Relaxed structures from a DFT study of Mg on Ga's site at the As core of the perfect 60° dislocation in GaAs (F-43m)

They can include metastable forms and reference structures, such as a clean host or a free molecule. Learned potentials proposed many of the starting structures, and made any amorphous part.

The defect in the dipole's cell (As288Ga287Mg), relaxed in r2SCAN:
576
Lattice="18.9511 -19.7375 -0.8986 22.6495 19.7375 0.508 0 0 16.0337" pbc="T T T"
As 24.823 -0.43 -0.226
As 23.015 -3.703 0.012
Ga 18.337 -2.877 -0.005
Ga 25.323 -2.867 0.015
Ga 23.184 -6.167 0.141
As 16.099 -3.754 0.08
As 20.612 -16.862 0.225
Ga 22.994 -16.047 0.19
As 23.207 -13.569 0.233
Ga 25.576 -12.734 0.234
As 25.604 -10.246 0.245
Ga 20.938 -9.456 0.221
As 20.879 -6.992 0.162
As 27.961 -6.912 0.208
Ga 16.273 -6.195 0.219
As 30.338 -3.431 0.191
Ga 16.118 -16.039 0.269
As 16.28 -13.584 0.329
Ga 18.588 -12.746 0.265
As 18.631 -10.288 0.266
Ga 27.957 -9.433 0.27
Ga 30.302 -5.988 0.273
Ga 14.076 -9.483 0.386
As 14.017 -7.061 0.389
Ga 11.646 -3.019 0.412
As 11.142 -0.648 0.373
As 11.791 -10.292 0.514
Ga 32.875 -2.739 0.496
Ga 9.478 -6.369 0.62
As 7.164 -7.05 0.727
As 9.471 -3.988 0.746
As 40.418 -0.439 0.668
As 33.499 -0.319 0.742
Ga 35.91 0.442 0.696
As 36.456 2.864 0.841
Ga 5.181 -2.84 0.878
Ga 32.139 3.969 1.011
Ga 34.449 7.04 0.963
As 5.728 -0.431 1.061
Ga 1.188 0.44 1.051
Ga 8.179 0.368 1.091
As 29.902 3.112 1.148
As 32.134 6.357 1.064
As 8.898 2.745 1.193
As 11.315 5.993 1.245
Ga 27.564 7.077 1.244
Ga 29.817 10.282 1.166
Ga 11.351 3.418 1.299
Ga 13.638 6.917 1.328
As 13.658 9.445 1.275
As 27.524 9.497 1.26
Ga 25.335 13.594 1.342
Ga 25.447 3.745 1.416
As 18.404 6.152 1.409
As 25.314 6.189 1.356
Ga 20.709 6.982 1.406
As 20.67 9.444 1.378
Ga 15.999 10.269 1.351
Ga 22.973 10.283 1.353
As 23.03 12.74 1.382
As 16.064 12.759 1.356
Ga 18.423 13.555 1.399
As 25.512 16.044 1.42
As 14.445 -0.544 1.535
As 16.253 2.835 1.465
As 23.212 2.862 1.508
Ga 18.553 3.686 1.494
As 18.62 16.02 1.461
Ga 20.993 16.863 1.469
Ga 16.673 0.388 1.671
Ga 23.621 0.422 1.735
As 21.363 -0.437 1.751
As 28.273 -0.356 1.775
As 19.52 -3.716 2.022
Ga 21.796 -2.878 1.986
As 26.605 -3.653 2.065
Ga 14.933 -2.925 2.065
Ga 28.95 -2.769 2.123
Ga 30.268 0.905 2.07
Ga 19.517 -16.025 2.23
Ga 22.054 -12.742 2.231
As 22.099 -10.271 2.229
Ga 24.425 -9.437 2.232
As 17.426 -7.015 2.224
As 24.388 -6.963 2.166
Ga 19.704 -6.172 2.157
Ga 26.719 -6.133 2.188
As 17.184 -16.886 2.267
As 19.715 -13.566 2.264
Ga 15.187 -12.733 2.346
As 29.12 -10.319 2.293
Ga 17.492 -9.463 2.274
As 31.477 -6.887 2.308
As 15.206 -10.298 2.376
Ga 12.876 -6.267 2.41
As 12.751 -3.856 2.396
Ga 10.644 -9.524 2.539
Ga 33.853 -6.124 2.455
As 34.013 -3.638 2.508
As 10.618 -7.126 2.597
Ga 36.449 -2.865 2.571
As 36.964 -0.434 2.691
Ga 39.345 0.417 2.681
Ga 6.076 -6.207 2.755
Ga 8.464 -3.106 2.798
Ga 32.569 0.729 2.79
As 6.16 -3.779 2.858
Ga 35.461 3.786 2.864
As 35.544 6.208 2.946
As 2.276 -0.414 3.043
As 33.17 3.084 2.984
As 9.053 -0.749 3.103
Ga 4.662 0.442 3.06
As 5.215 2.867 3.092
Ga 7.694 3.607 3.136
Ga 30.999 7.116 3.091
As 30.967 9.516 3.148
Ga 28.762 3.906 3.169
As 7.762 6.112 3.155
As 28.719 6.313 3.231
Ga 10.14 6.883 3.224
As 12.694 2.704 3.324
Ga 12.486 10.316 3.257
Ga 26.394 10.307 3.281
As 26.427 12.741 3.33
Ga 13.15 0.238 3.42
As 26.599 2.915 3.426
Ga 15 3.636 3.435
As 14.88 6.122 3.355
As 21.883 6.161 3.415
Ga 17.204 6.966 3.4
Ga 24.161 7.008 3.364
As 17.18 9.444 3.363
As 24.113 9.457 3.35
Ga 19.508 10.264 3.382
As 19.573 12.73 3.4
Ga 21.902 13.566 3.395
Ga 24.437 16.893 3.438
As 19.767 2.859 3.524
Ga 22.041 3.704 3.496
As 22.101 16.023 3.461
As 17.9 -0.444 3.721
Ga 20.16 0.413 3.715
Ga 27.044 0.499 3.727
As 24.823 -0.43 3.782
As 23.015 -3.702 4.022
Ga 18.338 -2.878 4.003
Ga 25.323 -2.868 4.024
As 16.1 -3.755 4.088
As 20.647 -16.861 4.216
Ga 23.037 -16.03 4.201
As 23.197 -13.561 4.242
As 25.609 -10.273 4.24
Ga 20.935 -9.457 4.23
As 20.878 -6.993 4.171
As 27.959 -6.92 4.216
Ga 16.273 -6.196 4.227
Ga 23.183 -6.165 4.153
As 30.337 -3.435 4.199
Ga 16.115 -16.038 4.282
As 16.28 -13.584 4.338
Ga 25.565 -12.77 4.253
Ga 18.587 -12.744 4.274
As 18.629 -10.287 4.276
Ga 27.956 -9.443 4.278
Ga 30.3 -5.994 4.281
Ga 14.075 -9.483 4.394
As 14.017 -7.062 4.397
Ga 11.649 -3.022 4.422
As 11.144 -0.651 4.391
As 11.79 -10.293 4.52
Ga 32.874 -2.741 4.505
Ga 9.481 -6.378 4.631
As 7.165 -7.051 4.735
As 40.427 -0.437 4.673
Ga 35.908 0.441 4.706
As 9.478 -3.999 4.759
As 33.497 -0.32 4.751
Ga 5.176 -2.851 4.886
As 36.453 2.865 4.852
Ga 32.136 3.969 5.018
Ga 34.448 7.04 4.97
As 5.711 -0.437 5.077
Ga 8.139 0.333 5.074
Ga 1.202 0.442 5.052
As 32.133 6.357 5.072
As 8.824 2.744 5.163
As 29.901 3.11 5.156
Ga 29.817 10.28 5.175
Ga 11.36 3.445 5.277
As 11.316 5.999 5.257
Ga 13.65 6.918 5.336
Ga 27.564 7.076 5.252
As 13.657 9.442 5.284
As 27.524 9.496 5.269
Ga 25.448 3.744 5.424
As 18.406 6.153 5.418
As 25.315 6.189 5.365
Ga 20.711 6.983 5.415
As 20.67 9.445 5.387
Ga 16 10.269 5.358
Ga 22.974 10.283 5.362
As 23.03 12.739 5.391
As 16.064 12.758 5.364
Ga 18.423 13.555 5.407
Ga 25.334 13.592 5.35
As 25.507 16.043 5.43
As 14.45 -0.546 5.546
As 16.263 2.834 5.479
As 23.213 2.862 5.516
Ga 18.561 3.687 5.506
As 18.622 16.02 5.469
Ga 20.997 16.864 5.475
Ga 16.679 0.386 5.68
Ga 23.622 0.423 5.743
As 21.364 -0.436 5.76
As 28.272 -0.358 5.783
As 19.52 -3.716 6.03
Ga 21.795 -2.876 5.994
As 26.604 -3.656 6.072
Ga 14.936 -2.928 6.075
Ga 28.949 -2.772 6.131
Ga 30.266 0.903 6.078
Ga 19.542 -16.027 6.229
Ga 22.05 -12.741 6.249
As 22.099 -10.272 6.238
Ga 24.43 -9.456 6.234
As 17.425 -7.015 6.233
As 24.391 -6.976 6.17
Ga 19.704 -6.172 6.166
Ga 26.718 -6.138 6.195
As 17.2 -16.885 6.269
As 19.716 -13.567 6.272
As 29.119 -10.322 6.303
Ga 17.49 -9.462 6.284
As 31.476 -6.889 6.317
Ga 15.185 -12.731 6.355
As 15.204 -10.297 6.384
Ga 12.877 -6.269 6.419
As 12.754 -3.858 6.406
Ga 10.646 -9.529 6.549
Ga 33.853 -6.125 6.463
As 34.014 -3.639 6.515
As 10.621 -7.134 6.607
Ga 36.45 -2.865 6.579
As 36.968 -0.434 6.697
Ga 39.352 0.419 6.686
Ga 6.077 -6.206 6.763
Ga 8.466 -3.098 6.799
Ga 32.567 0.728 6.798
As 6.162 -3.777 6.866
Ga 35.456 3.788 6.872
As 33.166 3.084 6.993
As 35.542 6.209 6.955
As 9.05 -0.733 7.101
As 2.272 -0.413 7.054
Ga 4.654 0.44 7.082
As 5.203 2.866 7.115
Ga 7.656 3.618 7.146
Ga 30.998 7.115 7.1
Ga 28.762 3.905 7.178
As 7.76 6.112 7.172
As 28.719 6.312 7.239
Ga 10.141 6.882 7.243
As 30.968 9.515 7.157
As 12.674 2.704 7.319
Ga 12.486 10.314 7.268
Ga 26.395 10.307 7.289
As 26.428 12.742 7.338
Ga 13.149 0.236 7.425
As 26.598 2.915 7.435
Ga 14.992 3.635 7.436
As 14.88 6.121 7.366
As 21.884 6.161 7.424
Ga 17.206 6.965 7.409
Ga 24.162 7.009 7.373
As 17.18 9.443 7.372
As 24.114 9.458 7.358
Ga 19.508 10.263 7.391
As 19.573 12.729 7.408
Ga 21.902 13.566 7.404
Ga 24.436 16.893 7.449
As 19.773 2.859 7.533
Ga 22.045 3.705 7.505
As 22.1 16.023 7.47
As 17.902 -0.445 7.731
Ga 20.162 0.412 7.724
Ga 27.044 0.498 7.735
As 24.823 -0.431 7.79
As 23.015 -3.703 8.027
Ga 18.339 -2.879 8.012
Ga 25.323 -2.868 8.032
As 16.102 -3.756 8.098
As 20.645 -16.861 8.229
Ga 23.035 -16.031 8.234
As 25.609 -10.275 8.25
Ga 20.935 -9.457 8.24
As 20.878 -6.993 8.178
As 27.959 -6.921 8.223
Ga 16.274 -6.197 8.237
Ga 23.183 -6.166 8.155
As 30.336 -3.436 8.207
Ga 16.115 -16.038 8.28
As 16.28 -13.584 8.345
As 23.196 -13.561 8.257
Ga 25.565 -12.771 8.28
Ga 18.587 -12.744 8.283
As 18.629 -10.287 8.283
Ga 27.956 -9.444 8.29
Ga 30.3 -5.995 8.29
Ga 14.075 -9.484 8.404
As 14.017 -7.062 8.406
Ga 11.648 -3.021 8.429
As 11.143 -0.648 8.394
As 11.79 -10.293 8.532
Ga 32.874 -2.742 8.512
Ga 9.481 -6.378 8.635
As 7.165 -7.052 8.743
As 40.426 -0.437 8.682
Ga 35.908 0.441 8.711
As 9.477 -3.999 8.758
As 33.498 -0.32 8.757
Ga 5.176 -2.852 8.895
As 36.454 2.864 8.854
Ga 32.137 3.97 9.028
Ga 34.448 7.04 8.981
As 5.71 -0.438 9.091
Ga 8.139 0.333 9.083
Ga 1.201 0.442 9.066
As 8.824 2.743 9.138
As 32.133 6.358 9.081
As 29.901 3.112 9.165
Ga 29.817 10.28 9.183
Ga 11.361 3.445 9.284
As 11.316 5.999 9.271
Ga 13.65 6.918 9.347
Ga 27.564 7.076 9.261
As 13.657 9.442 9.294
As 27.524 9.496 9.277
Ga 25.448 3.744 9.434
As 18.406 6.153 9.427
As 25.315 6.189 9.373
Ga 20.711 6.983 9.423
As 20.67 9.445 9.395
Ga 16 10.269 9.367
Ga 22.974 10.283 9.37
As 23.03 12.739 9.399
As 16.064 12.758 9.373
Ga 18.423 13.555 9.415
Ga 25.334 13.592 9.358
As 25.508 16.043 9.439
As 16.264 2.834 9.48
As 23.213 2.861 9.526
Ga 18.561 3.687 9.51
As 18.622 16.02 9.477
Ga 20.997 16.864 9.484
As 14.449 -0.546 9.553
Ga 16.678 0.386 9.687
As 21.365 -0.438 9.769
As 28.273 -0.356 9.791
Ga 23.622 0.422 9.752
As 19.521 -3.716 10.039
Ga 21.797 -2.879 10.002
As 26.605 -3.653 10.08
Ga 14.935 -2.927 10.083
Ga 28.95 -2.769 10.139
Ga 30.268 0.905 10.086
Ga 19.517 -16.025 10.229
As 22.099 -10.271 10.246
Ga 24.426 -9.439 10.237
As 17.426 -7.016 10.242
As 24.389 -6.964 10.173
Ga 19.705 -6.172 10.175
Ga 26.719 -6.134 10.202
As 17.184 -16.886 10.271
As 19.716 -13.566 10.279
Ga 22.054 -12.742 10.268
As 29.119 -10.32 10.313
Ga 17.492 -9.464 10.293
As 31.477 -6.887 10.325
Ga 15.187 -12.733 10.363
As 15.206 -10.298 10.393
Ga 12.876 -6.268 10.427
As 12.752 -3.857 10.413
Ga 33.853 -6.124 10.472
As 34.013 -3.639 10.524
Ga 10.644 -9.523 10.559
As 10.617 -7.126 10.617
Ga 36.449 -2.865 10.587
As 36.964 -0.434 10.704
Ga 39.345 0.417 10.692
Ga 6.076 -6.208 10.771
Ga 8.467 -3.111 10.801
Ga 32.569 0.729 10.805
As 6.161 -3.78 10.874
Ga 35.461 3.786 10.88
As 33.17 3.084 11
As 35.544 6.208 10.963
As 9.047 -0.754 11.097
As 2.275 -0.415 11.064
Ga 4.66 0.441 11.102
As 5.212 2.866 11.137
Ga 30.999 7.116 11.109
Ga 7.691 3.604 11.154
Ga 28.762 3.906 11.187
As 7.762 6.109 11.191
As 28.719 6.313 11.248
As 30.967 9.516 11.166
As 12.694 2.707 11.318
Ga 10.139 6.882 11.261
Ga 12.486 10.316 11.279
Ga 26.394 10.307 11.297
As 26.427 12.741 11.346
Ga 13.149 0.241 11.43
As 26.599 2.915 11.444
Ga 15 3.637 11.438
As 14.88 6.123 11.376
As 21.883 6.16 11.432
Ga 17.204 6.966 11.417
Ga 24.161 7.008 11.381
As 17.18 9.444 11.38
As 24.113 9.457 11.367
Ga 19.508 10.264 11.399
As 19.573 12.73 11.417
Ga 21.902 13.566 11.413
As 19.768 2.859 11.543
Ga 22.041 3.704 11.514
As 22.1 16.023 11.479
Ga 24.437 16.893 11.459
As 17.9 -0.444 11.74
Ga 20.16 0.412 11.732
Ga 27.045 0.499 11.744
As 24.824 -0.431 11.799
As 23.016 -3.704 12.037
Ga 18.338 -2.878 12.021
Ga 25.324 -2.868 12.04
As 16.1 -3.755 12.107
As 20.611 -16.862 12.22
Ga 22.992 -16.047 12.244
As 25.605 -10.248 12.245
Ga 20.938 -9.456 12.249
As 20.879 -6.992 12.187
As 27.962 -6.912 12.231
Ga 16.273 -6.195 12.245
Ga 23.185 -6.168 12.166
As 30.338 -3.431 12.215
Ga 16.118 -16.039 12.293
As 23.207 -13.569 12.266
Ga 18.588 -12.747 12.292
Ga 25.577 -12.736 12.299
As 18.631 -10.288 12.292
Ga 27.958 -9.433 12.298
Ga 30.302 -5.988 12.297
As 16.28 -13.585 12.354
Ga 14.076 -9.483 12.412
As 14.017 -7.062 12.414
Ga 11.646 -3.02 12.436
As 11.138 -0.649 12.39
As 11.791 -10.292 12.539
Ga 32.875 -2.739 12.521
Ga 9.478 -6.369 12.649
As 40.418 -0.439 12.688
Ga 35.909 0.442 12.721
As 7.164 -7.049 12.753
As 9.472 -3.989 12.776
As 33.499 -0.318 12.766
Ga 5.18 -2.843 12.902
As 36.456 2.864 12.865
Ga 32.139 3.97 13.036
Ga 34.449 7.04 12.988
As 5.722 -0.436 13.106
Ga 1.189 0.44 13.068
Ga 8.171 0.351 13.069
As 8.883 2.72 13.103
As 32.134 6.357 13.089
As 29.903 3.112 13.174
Ga 29.817 10.282 13.192
Ga 11.342 3.422 13.263
As 11.311 5.994 13.284
Ga 27.564 7.077 13.269
As 13.657 9.444 13.303
As 27.524 9.497 13.286
Ga 25.447 3.745 13.442
As 18.404 6.152 13.436
As 25.315 6.189 13.382
Ga 13.638 6.916 13.354
Ga 20.709 6.982 13.431
As 20.67 9.444 13.404
Ga 15.999 10.269 13.375
Ga 22.973 10.283 13.378
As 23.03 12.739 13.408
As 16.064 12.759 13.381
Ga 18.423 13.555 13.423
Ga 25.335 13.593 13.367
As 25.51 16.043 13.448
As 16.254 2.835 13.494
As 23.212 2.862 13.534
Ga 18.554 3.686 13.521
As 18.62 16.02 13.485
Ga 20.993 16.863 13.491
As 14.443 -0.543 13.563
Ga 16.672 0.388 13.695
As 21.364 -0.437 13.777
As 28.274 -0.355 13.801
Ga 23.621 0.422 13.76
As 19.52 -3.715 14.048
Ga 21.797 -2.878 14.011
As 26.606 -3.652 14.089
Ga 14.932 -2.924 14.091
Ga 28.951 -2.768 14.148
Ga 30.268 0.905 14.096
Ga 19.53 -16.028 14.247
As 24.391 -6.969 14.187
Ga 19.705 -6.172 14.183
Ga 26.72 -6.133 14.212
As 17.191 -16.886 14.286
As 19.718 -13.568 14.289
Ga 22.056 -12.743 14.266
As 22.102 -10.272 14.255
As 29.136 -10.293 14.32
Ga 17.492 -9.463 14.301
Ga 24.431 -9.447 14.251
As 17.426 -7.015 14.25
As 31.483 -6.875 14.333
Ga 15.187 -12.733 14.372
As 15.206 -10.298 14.401
Ga 12.876 -6.267 14.435
As 12.75 -3.855 14.421
Ga 33.857 -6.118 14.48
As 34.016 -3.634 14.533
Ga 10.644 -9.524 14.566
As 10.618 -7.127 14.625
Ga 36.451 -2.863 14.596
As 36.966 -0.433 14.714
Ga 39.348 0.419 14.703
Ga 6.077 -6.202 14.78
Ga 8.462 -3.08 14.82
Ga 32.569 0.729 14.815
As 6.162 -3.774 14.883
Ga 35.461 3.786 14.889
As 33.17 3.085 15.009
As 35.544 6.208 14.972
As 9.046 -0.714 15.122
As 2.242 -0.434 15.07
Ga 4.602 0.423 15.099
As 5.103 2.803 15.129
Ga 30.999 7.116 15.117
Mg 7.62 3.611 15.156
Ga 28.762 3.906 15.195
As 7.779 6.192 15.191
As 30.968 9.516 15.174
As 12.659 2.709 15.336
As 28.719 6.313 15.256
Ga 10.127 6.92 15.26
Ga 12.494 10.334 15.285
Ga 26.395 10.308 15.306
Ga 13.143 0.251 15.44
As 14.875 6.121 15.382
As 21.883 6.161 15.441
Ga 17.199 6.963 15.425
Ga 24.161 7.009 15.39
As 17.178 9.442 15.389
As 24.114 9.458 15.375
Ga 19.505 10.261 15.407
As 19.57 12.727 15.425
As 26.428 12.743 15.355
Ga 21.898 13.562 15.421
As 26.599 2.916 15.452
Ga 14.975 3.633 15.451
Ga 22.041 3.705 15.522
As 22.091 16.017 15.487
Ga 24.424 16.88 15.466
As 19.767 2.859 15.55
As 17.898 -0.443 15.747
Ga 20.159 0.412 15.74
Ga 27.044 0.499 15.753
